Relaxed structures: R-3m RbHoO2(0001) on Pn-3m Cu2O(111)

6 cells of RbHoO2(0001) on 2 of Cu2O(111), with [1-100] along [10-1]; the film is strained by +0.5% and +0.5% in the plane and −0.3% along its normal. The learned potential PET-MAD placed the film on the substrate, for up to three pairs of terminations. DFT then relaxed up to 6 Å on each side of the interface, with the rest of the substrate held and the rest of the film rigid, and the same atoms of each slab alone.

The interface (72 Cu, 18 Ho, 72 O and 18 Rb atoms), relaxed in r2SCAN+rVV10:
180
Lattice="5.996 0 0 0 10.3853 0 0 0 56" pbc="T T F"
O 2.999 1.243 6.904
O 0.001 6.436 6.904
Cu 1.519 0.443 7.558
Cu 4.487 0.474 7.575
Cu 2.973 2.923 7.57
Cu 4.517 5.636 7.558
Cu 1.489 5.667 7.575
Cu 5.971 8.116 7.57
Cu 0.066 2.376 7.787
Cu 3.064 7.569 7.787
O 2.997 4.707 8.061
O 5.995 9.9 8.061
O 5.98 3.453 9.35
O 2.982 8.646 9.35
Cu 3.002 4.97 9.899
Cu 5.988 5.177 9.928
Cu 0.004 10.162 9.899
Cu 2.99 10.37 9.928
Cu 1.473 2.617 10.022
Cu 4.5 2.603 10.015
Cu 1.502 7.796 10.015
Cu 4.471 7.809 10.022
O 2.985 1.713 10.536
O 5.983 6.906 10.536
O 0 0 11.734
O 2.998 5.193 11.734
Cu 0 1.731 12.346
Cu 2.998 1.731 12.346
Cu 1.499 4.327 12.346
Cu 4.497 4.327 12.346
Cu 0 6.923 12.346
Cu 2.998 6.923 12.346
Cu 1.499 9.52 12.346
Cu 4.497 9.52 12.346
O 0 3.462 12.958
O 2.998 8.654 12.958
O 2.998 1.731 14.182
O 0 6.923 14.182
Cu 1.499 0.865 14.794
Cu 4.497 0.865 14.794
Cu 0 3.462 14.794
Cu 2.998 3.462 14.794
Cu 1.499 6.058 14.794
Cu 4.497 6.058 14.794
Cu 0 8.654 14.794
Cu 2.998 8.654 14.794
O 0 0 15.406
O 2.998 5.193 15.406
O 0 3.462 16.63
O 2.998 8.654 16.63
Cu 0 0 17.242
Cu 2.998 0 17.242
Cu 1.499 2.596 17.242
Cu 4.497 2.596 17.242
Cu 0 5.193 17.242
Cu 2.998 5.193 17.242
Cu 1.499 7.789 17.242
Cu 4.497 7.789 17.242
O 2.998 1.731 17.854
O 0 6.923 17.854
O 0 0 19.077
O 2.998 5.193 19.077
Cu 0 1.731 19.689
Cu 2.998 1.731 19.689
Cu 1.499 4.327 19.689
Cu 4.497 4.327 19.689
Cu 0 6.923 19.689
Cu 2.998 6.923 19.689
Cu 1.499 9.52 19.689
Cu 4.497 9.52 19.689
O 0 3.462 20.301
O 2.998 8.654 20.301
O 2.998 1.731 21.525
O 0 6.923 21.525
Cu 1.499 0.865 22.137
Cu 4.497 0.865 22.137
Cu 0 3.462 22.137
Cu 2.998 3.462 22.137
Cu 1.499 6.058 22.137
Cu 4.497 6.058 22.137
Cu 0 8.654 22.137
Cu 2.998 8.654 22.137
O 5.992 0.001 22.773
O 3.002 5.193 22.781
O 5.817 3.461 23.95
O 3.182 8.648 23.95
Cu 2.97 0.044 24.389
Cu 0.038 5.241 24.39
Cu 4.276 2.619 24.491
Cu 4.726 7.808 24.488
Cu 1.291 2.553 24.566
Cu 2.805 5.058 24.622
Cu 1.711 7.742 24.566
Cu 0.203 10.243 24.609
O 2.808 1.735 25.147
O 0.194 6.927 25.157
O 2.572 4.915 26.472
O 0.437 10.109 26.456
Cu 3.595 0.892 26.667
Cu 5.391 6.07 26.664
Cu 5.967 1.474 26.866
Cu 4.137 4.008 26.918
Cu 0.964 4.092 26.917
Cu 3.043 6.652 26.933
Cu 4.855 9.223 26.895
Cu 2.042 9.29 26.921
O 5.576 3.097 27.589
O 3.432 8.304 27.572
Rb 5.043 1.184 30.167
Rb 5.092 4.624 30.178
Rb 4.96 8.078 30.162
O 0.09 9.819 32.05
O 0.097 2.893 32.059
O 0.095 6.356 32.06
O 3.221 1.164 32.153
O 3.223 4.625 32.155
O 3.217 8.085 32.166
Ho 1.181 1.161 33.111
Ho 1.183 4.626 33.117
Ho 1.175 8.087 33.104
Ho 4.154 2.894 33.248
Ho 4.154 9.819 33.249
Ho 4.155 6.354 33.252
O 2.128 2.893 34.309
O 2.126 6.354 34.31
O 2.125 9.82 34.307
O 5.192 1.163 34.363
O 5.193 4.623 34.365
O 5.192 8.088 34.364
Rb 3.163 1.162 36.411
Rb 0.165 2.893 36.411
Rb 3.163 4.624 36.411
Rb 0.165 6.355 36.411
Rb 3.163 8.086 36.411
Rb 0.165 9.817 36.411
O 1.165 1.163 38.509
O 4.163 2.893 38.509
O 1.165 4.624 38.509
O 4.163 6.355 38.509
O 1.165 8.086 38.509
O 4.163 9.817 38.509
Ho 5.162 1.162 39.64
Ho 2.164 2.893 39.64
Ho 5.162 4.624 39.64
Ho 2.164 6.355 39.64
Ho 5.162 8.086 39.64
Ho 2.164 9.817 39.64
O 3.163 1.162 40.772
O 0.165 2.893 40.772
O 3.163 4.624 40.772
O 0.165 6.355 40.772
O 3.163 8.086 40.772
O 0.165 9.817 40.772
Rb 1.164 1.162 42.869
Rb 4.162 2.893 42.869
Rb 1.164 4.624 42.869
Rb 4.162 6.355 42.869
Rb 1.164 8.086 42.869
Rb 4.162 9.817 42.869
O 5.128 1.16 44.918
O 5.128 4.622 44.918
O 5.128 8.083 44.918
O 2.197 2.891 44.968
O 2.197 6.353 44.968
O 2.197 9.815 44.968
Ho 0.175 2.891 46.041
Ho 0.175 6.352 46.041
Ho 0.175 9.814 46.041
Ho 3.147 1.16 46.183
Ho 3.147 4.622 46.183
Ho 3.147 8.083 46.183
O 1.109 1.16 47.174
O 1.109 4.622 47.174
O 1.109 8.084 47.174
O 4.231 2.891 47.28
O 4.231 6.353 47.28
O 4.231 9.815 47.28
Rb 5.293 1.161 49.117
Rb 5.293 4.623 49.117
Rb 5.293 8.085 49.117

The strained slab of R-3m RbHoO2(0001) alone (18 Ho, 36 O and 18 Rb atoms), relaxed in r2SCAN+rVV10:
72
Lattice="5.996 0 0 0 10.3853 0 0 0 32" pbc="T T F"
Rb 5.03 1.156 6.612
Rb 5.03 4.618 6.612
Rb 5.03 8.08 6.612
O 0.091 2.888 8.372
O 0.091 6.35 8.372
O 0.091 9.812 8.372
O 3.225 1.157 8.489
O 3.225 4.619 8.489
O 3.225 8.081 8.489
Ho 1.188 1.157 9.473
Ho 1.188 4.619 9.473
Ho 1.188 8.081 9.473
Ho 4.154 2.888 9.619
Ho 4.154 6.35 9.619
Ho 4.154 9.812 9.619
O 2.127 2.888 10.649
O 2.127 6.35 10.649
O 2.127 9.812 10.649
O 5.2 1.157 10.706
O 5.2 4.619 10.706
O 5.2 8.081 10.706
Rb 3.168 1.157 12.772
Rb 0.17 2.888 12.772
Rb 3.168 4.619 12.772
Rb 0.17 6.35 12.772
Rb 3.168 8.081 12.772
Rb 0.17 9.812 12.772
O 1.17 1.157 14.87
O 4.168 2.888 14.87
O 1.17 4.619 14.87
O 4.168 6.35 14.87
O 1.17 8.081 14.87
O 4.168 9.812 14.87
Ho 5.167 1.157 16.001
Ho 2.169 2.888 16.001
Ho 5.167 4.619 16.001
Ho 2.169 6.35 16.001
Ho 5.167 8.081 16.001
Ho 2.169 9.812 16.001
O 3.168 1.157 17.133
O 0.17 2.888 17.133
O 3.168 4.619 17.133
O 0.17 6.35 17.133
O 3.168 8.081 17.133
O 0.17 9.812 17.133
Rb 1.169 1.157 19.23
Rb 4.168 2.888 19.23
Rb 1.169 4.619 19.23
Rb 4.168 6.35 19.23
Rb 1.169 8.081 19.23
Rb 4.168 9.812 19.23
O 5.133 1.155 21.279
O 2.203 2.886 21.329
O 5.133 4.617 21.279
O 2.203 6.348 21.329
O 5.133 8.078 21.279
O 2.203 9.81 21.329
Ho 0.18 2.886 22.401
Ho 0.18 6.347 22.401
Ho 0.18 9.809 22.401
Ho 3.152 1.155 22.544
Ho 3.152 4.616 22.544
Ho 3.152 8.078 22.544
O 1.114 1.155 23.535
O 1.114 4.617 23.535
O 1.114 8.079 23.535
O 4.236 2.886 23.641
O 4.236 6.348 23.641
O 4.236 9.81 23.641
Rb 5.298 1.156 25.478
Rb 5.298 4.618 25.478
Rb 5.298 8.08 25.478
